Relaxed structures from a DFT study of interstitial Fe inside the layer in free-standing monolayer 2H-WSe2

They can include metastable forms and reference structures, such as a clean host or a free molecule. Learned potentials proposed many of the starting structures, and made any amorphous part.

A slab (FeSe72W36, charge +2, net moment 2 μB), relaxed in r2SCAN+rVV10:
109
Lattice="19.7951 0 0 -9.8975 17.143 0 0 0 19" pbc="T T F"
Se -1.648 4.933 7.718
Se -8.099 16.105 7.718
Se 4.801 16.104 7.718
Se 3.323 1.902 7.834
Se 6.61 1.909 7.829
Se 9.888 1.909 7.829
Se 13.175 1.902 7.834
Se 1.66 4.782 7.834
Se 4.958 4.766 7.836
Se 8.249 4.766 7.83
Se 11.54 4.766 7.836
Se 14.838 4.782 7.833
Se 3.309 7.626 7.829
Se 6.603 7.616 7.83
Se 9.895 7.617 7.83
Se 13.188 7.626 7.829
Se -3.315 7.66 7.835
Se 0.018 7.66 7.835
Se -4.943 10.479 7.825
Se -1.649 10.486 7.829
Se 1.645 10.479 7.825
Se 4.948 10.464 7.829
Se 8.249 10.466 7.836
Se 11.549 10.464 7.829
Se -6.571 13.298 7.835
Se -3.29 13.328 7.828
Se -0.008 13.328 7.829
Se 3.273 13.297 7.835
Se 6.586 13.314 7.834
Se 9.911 13.315 7.834
Se -4.904 16.185 7.835
Se -1.649 16.184 7.825
Se 1.606 16.185 7.835
Se 0.007 1.908 7.886
Se 16.491 1.908 7.886
Se 8.249 16.183 7.886
W 6.625 0.005 9.5
W 9.872 0.005 9.5
Fe 18.146 0.952 9.501
W 1.697 2.883 9.5
W 4.963 2.855 9.5
W 8.249 2.865 9.5
W 11.534 2.854 9.5
W 14.801 2.883 9.5
W -1.649 3.262 9.5
W -3.292 5.748 9.5
W -0.005 5.748 9.5
W 3.305 5.727 9.5
W 6.605 5.717 9.5
W 9.892 5.718 9.5
W 13.193 5.727 9.5
W -1.649 8.593 9.5
W 1.668 8.591 9.5
W 4.956 8.567 9.5
W 8.249 8.564 9.5
W 11.541 8.567 9.5
W 14.83 8.591 9.5
W -3.297 11.429 9.5
W -0.001 11.429 9.5
W 3.291 11.403 9.5
W 6.59 11.417 9.5
W 9.907 11.418 9.5
W 13.206 11.403 9.5
W 8.248 14.232 9.5
W -8.214 14.273 9.5
W -4.929 14.274 9.5
W -1.649 14.284 9.5
W 1.632 14.274 9.5
W 4.917 14.273 9.5
W -9.545 16.94 9.5
W 6.248 16.94 9.5
W -6.57 17.12 9.5
W 3.273 17.12 9.5
Se 0.007 1.908 11.114
Se 16.49 1.908 11.114
Se 8.249 16.183 11.114
Se 3.323 1.902 11.166
Se 6.61 1.909 11.171
Se 9.888 1.909 11.171
Se 13.175 1.902 11.166
Se 1.66 4.782 11.166
Se 4.958 4.766 11.164
Se 8.249 4.766 11.17
Se 11.54 4.766 11.164
Se 14.838 4.782 11.166
Se 3.309 7.626 11.171
Se 6.603 7.617 11.17
Se 9.895 7.617 11.17
Se 13.189 7.626 11.171
Se -3.316 7.66 11.164
Se 0.018 7.66 11.164
Se -4.943 10.479 11.174
Se -1.649 10.486 11.171
Se 1.645 10.479 11.175
Se 4.948 10.464 11.171
Se 8.249 10.466 11.164
Se 11.549 10.464 11.171
Se -6.571 13.298 11.164
Se -3.29 13.328 11.171
Se -0.008 13.328 11.171
Se 3.273 13.297 11.164
Se 6.586 13.314 11.166
Se 9.911 13.315 11.166
Se -4.904 16.185 11.164
Se -1.649 16.184 11.175
Se 1.606 16.185 11.164
Se -1.649 4.933 11.282
Se -8.099 16.104 11.282
Se 4.801 16.104 11.282

A slab (FeSe72W36, net moment 2 μB), relaxed in r2SCAN+rVV10:
109
Lattice="19.7951 0 0 -9.8975 17.143 0 0 0 19" pbc="T T F"
Se 0.136 1.984 7.728
Se 16.361 1.983 7.729
Se 8.249 16.033 7.731
Se -1.649 4.97 7.763
Se -8.068 16.086 7.764
Se 4.772 16.087 7.765
Se 3.359 1.897 7.879
Se 6.619 1.905 7.916
Se 9.879 1.905 7.916
Se 13.139 1.897 7.88
Se 1.674 4.816 7.879
Se 4.964 4.769 7.918
Se 8.249 4.765 7.927
Se 11.534 4.769 7.918
Se 14.824 4.816 7.88
Se 3.311 7.636 7.916
Se 6.603 7.617 7.927
Se 9.895 7.617 7.927
Se 13.187 7.636 7.916
Se -3.314 7.682 7.906
Se 0.017 7.682 7.906
Se -4.939 10.481 7.918
Se -1.649 10.495 7.919
Se 1.642 10.481 7.918
Se 4.94 10.458 7.917
Se 8.249 10.46 7.918
Se 11.558 10.458 7.917
Se -6.552 13.288 7.907
Se -3.282 13.324 7.919
Se -0.015 13.324 7.919
Se 3.255 13.289 7.907
Se 6.564 13.285 7.881
Se 9.934 13.286 7.881
Se -4.886 16.173 7.907
Se -1.648 16.18 7.918
Se 1.589 16.173 7.907
Fe 18.147 0.953 8.795
W -1.649 3.179 9.448
W -9.62 16.981 9.449
W 1.702 2.886 9.505
W 14.796 2.885 9.506
W -3.285 5.761 9.542
W -0.012 5.76 9.542
W 8.249 14.226 9.508
W -8.2 14.273 9.543
W 4.904 14.273 9.543
W 6.324 16.982 9.451
W -6.564 17.109 9.542
W 3.267 17.109 9.543
W 6.622 0.001 9.586
W 9.876 0.001 9.586
W 4.966 2.851 9.572
W 8.249 2.86 9.592
W 11.532 2.852 9.572
W 3.304 5.731 9.572
W 6.603 5.716 9.592
W 9.895 5.716 9.592
W 13.194 5.731 9.572
W -4.96 8.59 9.586
W -1.649 8.598 9.58
W 1.663 8.59 9.586
W 4.953 8.569 9.592
W 8.249 8.567 9.592
W 11.545 8.569 9.592
W -6.587 11.408 9.586
W -3.295 11.43 9.593
W -0.002 11.43 9.593
W 3.29 11.408 9.586
W 6.587 11.416 9.573
W 9.911 11.416 9.573
W -4.925 14.272 9.58
W -1.649 14.282 9.593
W 1.628 14.272 9.58
Se -0.024 1.89 11.02
Se 16.521 1.891 11.023
Se 8.249 16.216 11.026
Se 3.288 1.898 11.205
Se 13.209 1.899 11.206
Se 1.639 4.754 11.204
Se 4.942 4.757 11.242
Se 11.555 4.757 11.242
Se 14.858 4.755 11.205
Se -3.305 7.637 11.236
Se 0.008 7.637 11.236
Se 8.249 10.484 11.242
Se -6.585 13.317 11.237
Se 3.288 13.318 11.237
Se 6.6 13.345 11.206
Se 9.898 13.345 11.206
Se -4.929 16.187 11.236
Se 1.631 16.188 11.236
Se 6.599 1.906 11.254
Se 9.899 1.906 11.254
Se 8.249 4.763 11.26
Se -1.649 4.859 11.271
Se 3.301 7.618 11.254
Se 6.601 7.618 11.26
Se 9.897 7.618 11.26
Se 13.197 7.618 11.254
Se -4.944 10.478 11.262
Se -1.649 10.481 11.261
Se 1.647 10.478 11.262
Se 4.951 10.475 11.254
Se 11.547 10.475 11.254
Se -3.294 13.331 11.261
Se -0.003 13.331 11.261
Se -8.162 16.141 11.272
Se 4.865 16.142 11.272
Se -1.649 16.186 11.262

A slab (FeSe72W36, net moment 2 μB), relaxed in r2SCAN+rVV10:
109
Lattice="19.7951 0 0 -9.8975 17.143 0 0 0 19" pbc="T T F"
Se 9.898 1.904 7.65
Se 8.247 4.763 7.649
Se 11.548 4.763 7.649
Se 0 1.909 7.736
Se 3.285 1.889 7.732
Se 6.59 1.899 7.67
Se 13.205 1.899 7.671
Se 16.51 1.889 7.732
Se -1.648 4.754 7.694
Se 1.648 4.754 7.693
Se 4.944 4.761 7.661
Se 14.851 4.761 7.662
Se -3.297 7.622 7.665
Se 0 7.616 7.667
Se 3.296 7.622 7.665
Se 6.596 7.625 7.664
Se 9.898 7.632 7.672
Se 13.199 7.625 7.664
Se -4.957 10.483 7.705
Se -1.652 10.478 7.668
Se 1.652 10.478 7.668
Se 4.956 10.483 7.705
Se 8.251 10.502 7.739
Se 11.544 10.502 7.739
Se -6.581 13.321 7.731
Se -3.302 13.335 7.696
Se 0 13.331 7.665
Se 3.302 13.335 7.696
Se 6.582 13.321 7.732
Se -4.964 16.183 7.73
Se -1.653 16.189 7.666
Se 1.653 16.189 7.666
Se 4.965 16.183 7.731
Se -8.272 16.176 7.936
Se 8.273 16.176 7.937
Se 9.897 13.381 7.997
W 9.898 0.004 9.323
W 4.962 2.877 9.345
W 8.252 2.86 9.317
W 11.543 2.86 9.317
W 14.834 2.876 9.346
W -3.306 5.725 9.337
W 0 5.729 9.349
W 3.306 5.725 9.336
W 6.6 5.713 9.32
W 9.898 5.709 9.317
W 13.196 5.713 9.32
W -4.942 8.557 9.341
W -1.646 8.573 9.332
W 1.646 8.573 9.332
W 4.942 8.557 9.34
W 8.234 8.551 9.35
W 0 11.426 9.333
W -1.634 14.287 9.339
W 1.634 14.287 9.339
W 3.361 0.028 9.438
W 6.618 0.001 9.351
W 13.177 0.001 9.351
W 16.435 0.029 9.438
W -1.643 2.887 9.4
W 1.643 2.888 9.4
W 11.561 8.552 9.35
W -6.572 11.426 9.411
W -3.282 11.422 9.353
W 3.282 11.422 9.353
W 6.571 11.426 9.411
W -4.917 14.27 9.402
W 4.918 14.269 9.402
W 9.897 11.342 9.454
W 0.001 0.178 9.57
W -8.051 14.225 9.58
W 8.05 14.225 9.58
Fe 9.901 15.117 10.722
Se 6.622 1.92 11
Se 9.898 1.912 10.983
Se 13.174 1.92 11
Se -1.663 4.816 11.025
Se 1.663 4.816 11.025
Se 4.963 4.782 11
Se 8.252 4.76 10.982
Se 11.543 4.76 10.982
Se 14.832 4.782 11.001
Se -3.291 7.621 11.003
Se 0 7.633 11.005
Se 3.291 7.621 11.003
Se 6.586 7.592 11.003
Se 9.897 7.59 10.999
Se 13.209 7.592 11.004
Se -4.905 10.437 11.028
Se 4.905 10.436 11.028
Se -1.634 10.467 11.006
Se 1.634 10.467 11.006
Se -3.238 13.32 11.028
Se 0 13.326 11.004
Se 3.238 13.319 11.028
Se -1.624 16.195 11.003
Se 1.625 16.195 11.003
Se 3.344 1.976 11.051
Se 16.451 1.975 11.052
Se 8.2 10.392 11.066
Se 11.595 10.393 11.066
Se -4.869 16.193 11.061
Se 4.869 16.193 11.061
Se 0 2.073 11.157
Se -6.437 13.26 11.172
Se 6.436 13.259 11.173
Se -8.07 16.377 11.278
Se 8.069 16.369 11.275
Se 9.896 12.999 11.351

A slab (FeSe72W36, net moment 4 μB), relaxed in r2SCAN+rVV10:
109
Lattice="19.7951 0 0 -9.8975 17.143 0 0 0 19" pbc="T T F"
Se 6.59 1.898 7.69
Se 9.899 1.901 7.669
Se 13.208 1.894 7.69
Se -1.645 4.745 7.73
Se 1.647 4.748 7.73
Se 4.943 4.764 7.689
Se 8.246 4.764 7.668
Se 11.55 4.763 7.665
Se 14.854 4.761 7.684
Se -3.296 7.621 7.693
Se 0 7.615 7.701
Se 3.294 7.622 7.696
Se 6.593 7.629 7.687
Se 9.895 7.634 7.688
Se 13.2 7.627 7.683
Se -4.96 10.489 7.731
Se -1.654 10.478 7.702
Se 1.652 10.478 7.703
Se 4.957 10.488 7.737
Se -3.313 13.338 7.733
Se 0 13.327 7.697
Se 3.313 13.335 7.738
Se -1.651 16.183 7.692
Se 1.655 16.18 7.691
Se 0.001 1.9 7.771
Se 3.287 1.898 7.754
Se 16.515 1.888 7.753
Se 8.244 10.505 7.755
Se 11.543 10.504 7.752
Se -6.6 13.335 7.767
Se 6.589 13.328 7.759
Se -4.96 16.18 7.755
Se 4.968 16.173 7.757
Se 9.901 13.396 7.992
Se -8.265 16.185 7.955
Se 8.295 16.172 7.983
W 9.9 0.002 9.345
W 8.252 2.86 9.336
W 11.545 2.86 9.334
W 6.603 5.716 9.342
W 9.899 5.71 9.333
W 13.194 5.713 9.339
W 6.623 0.004 9.372
W -1.642 2.869 9.432
W 1.641 2.873 9.433
W 4.967 2.876 9.371
W 14.833 2.874 9.367
W 0 5.726 9.382
W 3.307 5.726 9.366
W 16.487 5.723 9.363
W -1.65 8.571 9.364
W 1.647 8.572 9.366
W 4.942 8.559 9.368
W 8.236 8.557 9.369
W 11.557 8.554 9.366
W 14.85 8.56 9.364
W -6.584 11.431 9.434
W -3.288 11.422 9.383
W -0.001 11.425 9.367
W 3.283 11.42 9.388
W 6.577 11.435 9.441
W -4.941 14.267 9.436
W -1.635 14.285 9.369
W 1.635 14.284 9.37
W 4.944 14.261 9.442
W 3.28 17.14 9.372
W 3.369 0.041 9.458
W 16.43 0.036 9.46
W 9.896 11.353 9.458
W 0.034 0.16 9.601
W -8.076 14.239 9.597
W 8.062 14.193 9.588
Se 6.627 1.921 11.023
Se 9.9 1.913 11.001
Se 13.172 1.919 11.019
Se 4.969 4.783 11.024
Se 8.256 4.761 11
Se 11.542 4.76 10.999
Se 14.827 4.781 11.022
Se -3.298 7.62 11.03
Se -0.002 7.631 11.036
Se 3.294 7.621 11.034
Se 6.591 7.596 11.026
Se 9.898 7.591 11.016
Se 13.203 7.594 11.022
Se -1.64 10.467 11.038
Se 1.634 10.466 11.041
Se -0.001 13.326 11.036
Fe 9.888 15.233 10.997
Se -1.622 16.196 11.026
Se 1.625 16.195 11.028
Se 3.355 1.982 11.083
Se 16.443 1.978 11.081
Se -1.666 4.808 11.051
Se 1.665 4.81 11.054
Se -4.917 10.439 11.052
Se 4.912 10.438 11.058
Se 8.21 10.397 11.084
Se 11.583 10.396 11.08
Se -3.251 13.322 11.056
Se 3.248 13.32 11.06
Se -4.855 16.198 11.085
Se 4.86 16.196 11.087
Se 0 2.055 11.194
Se -6.468 13.256 11.203
Se 6.459 13.251 11.223
Se 9.91 13.026 11.328
Se -7.984 16.351 11.325
Se 7.991 16.365 11.335

A slab (FeSe72W36, net moment 4 μB), relaxed in r2SCAN+rVV10:
109
Lattice="19.7951 0 0 -9.8975 17.143 0 0 0 19" pbc="T T F"
Se -1.649 4.948 7.721
Se -8.089 16.094 7.711
Se 4.792 16.094 7.711
Se 3.319 1.888 7.837
Se 6.608 1.903 7.83
Se 9.889 1.903 7.83
Se 13.179 1.888 7.836
Se 1.654 4.779 7.838
Se 4.951 4.758 7.837
Se 8.249 4.762 7.833
Se 11.547 4.758 7.837
Se 14.844 4.779 7.838
Se 3.308 7.624 7.83
Se 6.602 7.615 7.832
Se 9.896 7.616 7.832
Se 13.189 7.624 7.83
Se -3.315 7.667 7.834
Se 0.017 7.667 7.835
Se -4.943 10.48 7.825
Se -1.649 10.488 7.827
Se 1.645 10.48 7.825
Se 4.948 10.467 7.83
Se 8.249 10.474 7.84
Se 11.549 10.468 7.83
Se -6.564 13.297 7.836
Se -3.286 13.324 7.826
Se -0.011 13.324 7.826
Se 3.266 13.297 7.836
Se 6.583 13.325 7.836
Se 9.914 13.325 7.837
Se -4.898 16.176 7.835
Se -1.649 16.179 7.824
Se 1.601 16.176 7.835
Se 0.006 1.923 7.892
Se 16.492 1.923 7.892
Se 8.249 16.186 7.897
Fe 18.146 0.937 9.504
W 4.963 2.846 9.499
W 11.534 2.846 9.498
W 1.69 2.877 9.5
W 8.249 2.858 9.498
W 14.807 2.878 9.5
W -1.648 3.262 9.501
W 3.305 5.727 9.499
W 6.6 5.713 9.498
W 9.897 5.713 9.498
W 13.193 5.727 9.498
W -3.281 5.768 9.499
W -0.017 5.767 9.499
W -1.649 8.601 9.498
W 1.668 8.594 9.498
W 4.954 8.569 9.498
W 8.249 8.565 9.498
W 11.543 8.569 9.498
W 14.829 8.595 9.498
W -3.295 11.429 9.498
W -0.002 11.429 9.498
W 3.289 11.404 9.499
W 6.586 11.424 9.499
W 9.911 11.424 9.499
W 13.209 11.404 9.499
W 8.248 14.231 9.5
W -8.196 14.278 9.5
W -4.918 14.268 9.499
W -1.649 14.278 9.498
W 1.62 14.268 9.499
W 4.898 14.278 9.5
W -9.516 16.959 9.501
W 6.219 16.958 9.501
W -6.566 17.086 9.5
W -3.269 17.14 9.498
W -0.029 17.14 9.498
W 3.268 17.086 9.499
Se 0.006 1.925 11.11
Se 16.491 1.925 11.11
Se 8.249 16.184 11.106
Se 3.32 1.888 11.162
Se 6.608 1.903 11.167
Se 9.889 1.903 11.167
Se 13.178 1.888 11.162
Se 1.654 4.78 11.16
Se 4.951 4.758 11.16
Se 8.249 4.762 11.164
Se 11.546 4.758 11.16
Se 14.843 4.78 11.16
Se 3.308 7.625 11.167
Se 6.602 7.615 11.165
Se 9.896 7.615 11.165
Se 13.189 7.625 11.167
Se -3.315 7.668 11.162
Se 0.017 7.668 11.163
Se -4.942 10.48 11.172
Se -1.649 10.488 11.17
Se 1.645 10.48 11.172
Se 4.948 10.467 11.168
Se 8.249 10.473 11.158
Se 11.55 10.467 11.168
Se -6.563 13.296 11.162
Se -3.286 13.324 11.171
Se -0.012 13.324 11.171
Se 3.265 13.297 11.162
Se 6.582 13.324 11.163
Se 9.915 13.324 11.163
Se -4.897 16.176 11.163
Se -1.649 16.179 11.172
Se 1.6 16.176 11.162
Se -1.649 4.95 11.278
Se -8.087 16.093 11.289
Se 4.79 16.093 11.289

A slab (FeSe72W36, charge +1, net moment 3 μB), relaxed in r2SCAN+rVV10:
109
Lattice="19.7951 0 0 -9.8975 17.143 0 0 0 19" pbc="T T F"
Se -1.649 4.942 7.728
Se -8.092 16.101 7.728
Se 4.794 16.101 7.728
Se 3.32 1.899 7.835
Se 6.609 1.908 7.831
Se 9.889 1.908 7.831
Se 13.178 1.899 7.836
Se 1.656 4.782 7.836
Se 4.954 4.765 7.838
Se 8.249 4.766 7.832
Se 11.544 4.765 7.838
Se 14.842 4.782 7.836
Se 3.308 7.626 7.831
Se 6.603 7.617 7.832
Se 9.895 7.617 7.832
Se 13.19 7.626 7.831
Se -3.314 7.666 7.835
Se 0.017 7.666 7.835
Se -4.942 10.48 7.826
Se -1.649 10.489 7.829
Se 1.644 10.48 7.826
Se 4.948 10.466 7.831
Se 8.249 10.471 7.838
Se 11.55 10.466 7.831
Se -6.565 13.296 7.835
Se -3.287 13.327 7.829
Se -0.01 13.327 7.829
Se 3.267 13.296 7.835
Se 6.584 13.319 7.835
Se 9.913 13.319 7.835
Se -4.899 16.181 7.835
Se -1.649 16.184 7.826
Se 1.602 16.181 7.835
Se 0.014 1.913 7.885
Se 16.483 1.913 7.885
Se 8.249 16.175 7.885
W 6.626 0.003 9.5
W 9.872 0.003 9.501
Fe 18.146 0.952 9.498
W 1.697 2.884 9.5
W 4.962 2.852 9.5
W 8.249 2.863 9.501
W 11.535 2.852 9.5
W 14.801 2.884 9.5
W -1.649 3.249 9.5
W 3.302 5.728 9.5
W 6.604 5.717 9.5
W 9.894 5.717 9.501
W 13.196 5.728 9.5
W -3.288 5.764 9.5
W -0.009 5.764 9.5
W -1.649 8.599 9.5
W 1.666 8.593 9.5
W 4.955 8.568 9.5
W 8.249 8.567 9.5
W 11.543 8.569 9.501
W 14.831 8.593 9.501
W -3.296 11.43 9.501
W -0.002 11.43 9.501
W 3.289 11.405 9.5
W 6.588 11.42 9.5
W 9.909 11.421 9.5
W 13.208 11.405 9.5
W 8.249 14.233 9.5
W -8.199 14.27 9.5
W -4.924 14.272 9.5
W -1.649 14.283 9.501
W 1.627 14.272 9.501
W 4.902 14.269 9.5
W -9.558 16.947 9.5
W 6.26 16.947 9.5
W -6.559 17.11 9.5
W 3.262 17.11 9.5
Se 0.014 1.913 11.114
Se 16.484 1.912 11.114
Se 8.249 16.176 11.114
Se 3.32 1.899 11.165
Se 6.609 1.908 11.17
Se 9.889 1.908 11.17
Se 13.178 1.899 11.165
Se 1.655 4.782 11.165
Se 4.954 4.765 11.163
Se 8.249 4.766 11.169
Se 11.544 4.764 11.163
Se 14.843 4.782 11.165
Se 3.308 7.626 11.17
Se 6.602 7.617 11.169
Se 9.895 7.617 11.169
Se 13.19 7.626 11.17
Se -3.314 7.666 11.166
Se 0.017 7.666 11.166
Se -4.942 10.48 11.175
Se -1.649 10.489 11.172
Se 1.645 10.48 11.175
Se 4.948 10.466 11.17
Se 8.249 10.472 11.163
Se 11.55 10.466 11.17
Se -6.565 13.297 11.166
Se -3.288 13.327 11.172
Se -0.01 13.327 11.172
Se 3.267 13.296 11.166
Se 6.584 13.319 11.165
Se 9.913 13.32 11.165
Se -4.899 16.181 11.166
Se -1.649 16.184 11.175
Se 1.602 16.181 11.166
Se -1.649 4.941 11.272
Se -8.092 16.101 11.272
Se 4.795 16.101 11.272

A slab (FeSe72W36, charge +1, net moment 1 μB), relaxed in r2SCAN+rVV10:
109
Lattice="19.7951 0 0 -9.8975 17.143 0 0 0 19" pbc="T T F"
Se -1.649 4.942 7.726
Se -8.091 16.101 7.725
Se 4.794 16.101 7.726
Se 3.32 1.899 7.835
Se 6.609 1.908 7.831
Se 9.889 1.908 7.831
Se 13.178 1.899 7.836
Se 1.655 4.783 7.835
Se 4.954 4.765 7.839
Se 8.249 4.766 7.832
Se 11.544 4.764 7.839
Se 14.843 4.782 7.836
Se 3.308 7.626 7.831
Se 6.603 7.617 7.832
Se 9.895 7.617 7.832
Se 13.19 7.626 7.831
Se -3.314 7.666 7.835
Se 0.017 7.666 7.835
Se -4.942 10.48 7.826
Se -1.649 10.489 7.829
Se 1.644 10.48 7.826
Se 4.948 10.466 7.831
Se 8.249 10.472 7.838
Se 11.55 10.466 7.831
Se -6.565 13.296 7.835
Se -3.287 13.327 7.829
Se -0.01 13.327 7.829
Se 3.267 13.296 7.835
Se 6.584 13.319 7.835
Se 9.914 13.319 7.835
Se -4.899 16.181 7.835
Se -1.649 16.184 7.826
Se 1.602 16.181 7.835
Se 0.011 1.911 7.889
Se 16.486 1.911 7.89
Se 8.249 16.179 7.889
W 6.626 0.003 9.501
W 9.871 0.003 9.501
Fe 18.146 0.952 9.497
W 1.696 2.884 9.5
W 4.962 2.852 9.5
W 8.249 2.863 9.501
W 11.535 2.851 9.501
W 14.801 2.884 9.5
W -1.649 3.252 9.5
W 3.302 5.728 9.501
W 6.604 5.717 9.501
W 9.894 5.717 9.501
W 13.196 5.728 9.501
W -3.287 5.763 9.5
W -0.01 5.763 9.5
W -1.649 8.6 9.501
W 1.666 8.593 9.501
W 4.955 8.569 9.501
W 8.249 8.567 9.501
W 11.543 8.569 9.501
W 14.831 8.594 9.501
W -3.295 11.43 9.501
W -0.002 11.43 9.501
W 3.289 11.404 9.501
W 6.588 11.421 9.501
W 9.91 11.421 9.5
W 13.209 11.404 9.501
W 8.249 14.233 9.5
W -8.199 14.271 9.5
W -4.924 14.272 9.501
W -1.649 14.283 9.501
W 1.626 14.272 9.501
W 4.902 14.271 9.5
W -9.554 16.945 9.499
W 6.257 16.945 9.5
W -6.561 17.109 9.5
W 3.263 17.109 9.501
Se 0.01 1.91 11.109
Se 16.487 1.91 11.109
Se 8.249 16.18 11.109
Se 3.32 1.899 11.165
Se 6.609 1.908 11.17
Se 9.889 1.908 11.17
Se 13.178 1.899 11.166
Se 1.655 4.782 11.165
Se 4.954 4.764 11.163
Se 8.249 4.766 11.169
Se 11.544 4.764 11.163
Se 14.843 4.782 11.165
Se 3.308 7.626 11.17
Se 6.602 7.617 11.169
Se 9.895 7.617 11.169
Se 13.19 7.626 11.17
Se -3.314 7.666 11.166
Se 0.017 7.666 11.166
Se -4.942 10.48 11.175
Se -1.649 10.489 11.173
Se 1.644 10.48 11.175
Se 4.948 10.466 11.17
Se 8.249 10.472 11.163
Se 11.55 10.466 11.17
Se -6.565 13.297 11.166
Se -3.287 13.327 11.173
Se -0.01 13.327 11.173
Se 3.267 13.296 11.166
Se 6.584 13.32 11.165
Se 9.913 13.32 11.165
Se -4.9 16.181 11.166
Se -1.649 16.184 11.175
Se 1.602 16.181 11.166
Se -1.649 4.941 11.275
Se -8.092 16.101 11.274
Se 4.794 16.101 11.275

A slab (FeSe72W36, charge +2, net moment 2 μB), relaxed in HSE06:
109
Lattice="19.7233 0 0 -9.8616 17.0809 0 0 0 19" pbc="T T F"
Se -1.645 4.922 7.724
Se -8.066 16.043 7.725
Se 4.775 16.042 7.724
Se 3.312 1.895 7.838
Se 6.585 1.901 7.833
Se 9.848 1.901 7.832
Se 13.121 1.895 7.837
Se 4.938 4.749 7.84
Se 8.217 4.748 7.833
Se 11.495 4.749 7.84
Se 1.654 4.767 7.838
Se 14.78 4.768 7.837
Se -3.306 7.635 7.838
Se 0.016 7.635 7.838
Se 3.295 7.599 7.832
Se 6.577 7.588 7.833
Se 9.856 7.588 7.833
Se 13.138 7.599 7.832
Se -4.927 10.441 7.829
Se -1.645 10.448 7.832
Se 1.636 10.441 7.829
Se 4.926 10.425 7.832
Se 8.217 10.427 7.84
Se 11.507 10.425 7.832
Se -6.547 13.248 7.838
Se 3.256 13.247 7.838
Se -3.28 13.279 7.832
Se -0.011 13.279 7.832
Se 6.558 13.262 7.837
Se 9.875 13.263 7.837
Se -4.886 16.124 7.838
Se -1.645 16.124 7.829
Se 1.595 16.124 7.838
Se 0.013 1.905 7.891
Se 16.422 1.904 7.891
Se 8.217 16.115 7.891
W 6.599 0.003 9.5
W 9.833 0.003 9.5
Fe 18.078 0.948 9.5
W 4.945 2.843 9.501
W 11.488 2.842 9.5
W 1.696 2.876 9.501
W 8.217 2.854 9.5
W 14.738 2.877 9.5
W -1.644 3.253 9.5
W -3.284 5.732 9.5
W -0.006 5.733 9.5
W 3.291 5.708 9.5
W 6.58 5.697 9.5
W 9.854 5.696 9.5
W 13.143 5.708 9.5
W 4.936 8.536 9.5
W 8.217 8.532 9.5
W 11.497 8.536 9.5
W -1.645 8.563 9.5
W 1.659 8.56 9.5
W 14.774 8.561 9.5
W -3.287 11.388 9.5
W -0.004 11.388 9.5
W 3.276 11.361 9.5
W 6.562 11.374 9.5
W 9.871 11.375 9.5
W 13.157 11.361 9.5
W -8.183 14.217 9.5
W -4.912 14.222 9.5
W -1.645 14.231 9.5
W 1.622 14.221 9.5
W 4.892 14.217 9.5
W 8.216 14.171 9.5
W -9.512 16.878 9.5
W 6.221 16.876 9.5
W -6.544 17.057 9.501
W 3.253 17.056 9.5
Se 0.012 1.905 11.11
Se 16.422 1.904 11.108
Se 8.216 16.115 11.109
Se 3.312 1.895 11.164
Se 6.585 1.901 11.168
Se 9.848 1.901 11.168
Se 13.121 1.895 11.163
Se 4.938 4.749 11.161
Se 8.217 4.748 11.168
Se 11.495 4.749 11.161
Se 1.654 4.768 11.163
Se 14.78 4.767 11.162
Se -3.306 7.634 11.162
Se 0.016 7.635 11.162
Se 3.295 7.599 11.168
Se 6.577 7.588 11.168
Se 9.856 7.588 11.167
Se 13.138 7.599 11.168
Se -4.927 10.441 11.172
Se -1.645 10.448 11.169
Se 1.636 10.441 11.172
Se 4.927 10.425 11.168
Se 8.216 10.428 11.161
Se 11.506 10.425 11.168
Se -6.547 13.248 11.162
Se 3.256 13.247 11.162
Se -3.28 13.279 11.169
Se -0.011 13.279 11.169
Se 6.558 13.263 11.163
Se 9.875 13.263 11.163
Se -4.886 16.124 11.163
Se -1.645 16.124 11.172
Se 1.595 16.124 11.162
Se -1.645 4.922 11.276
Se -8.066 16.043 11.276
Se 4.775 16.042 11.276
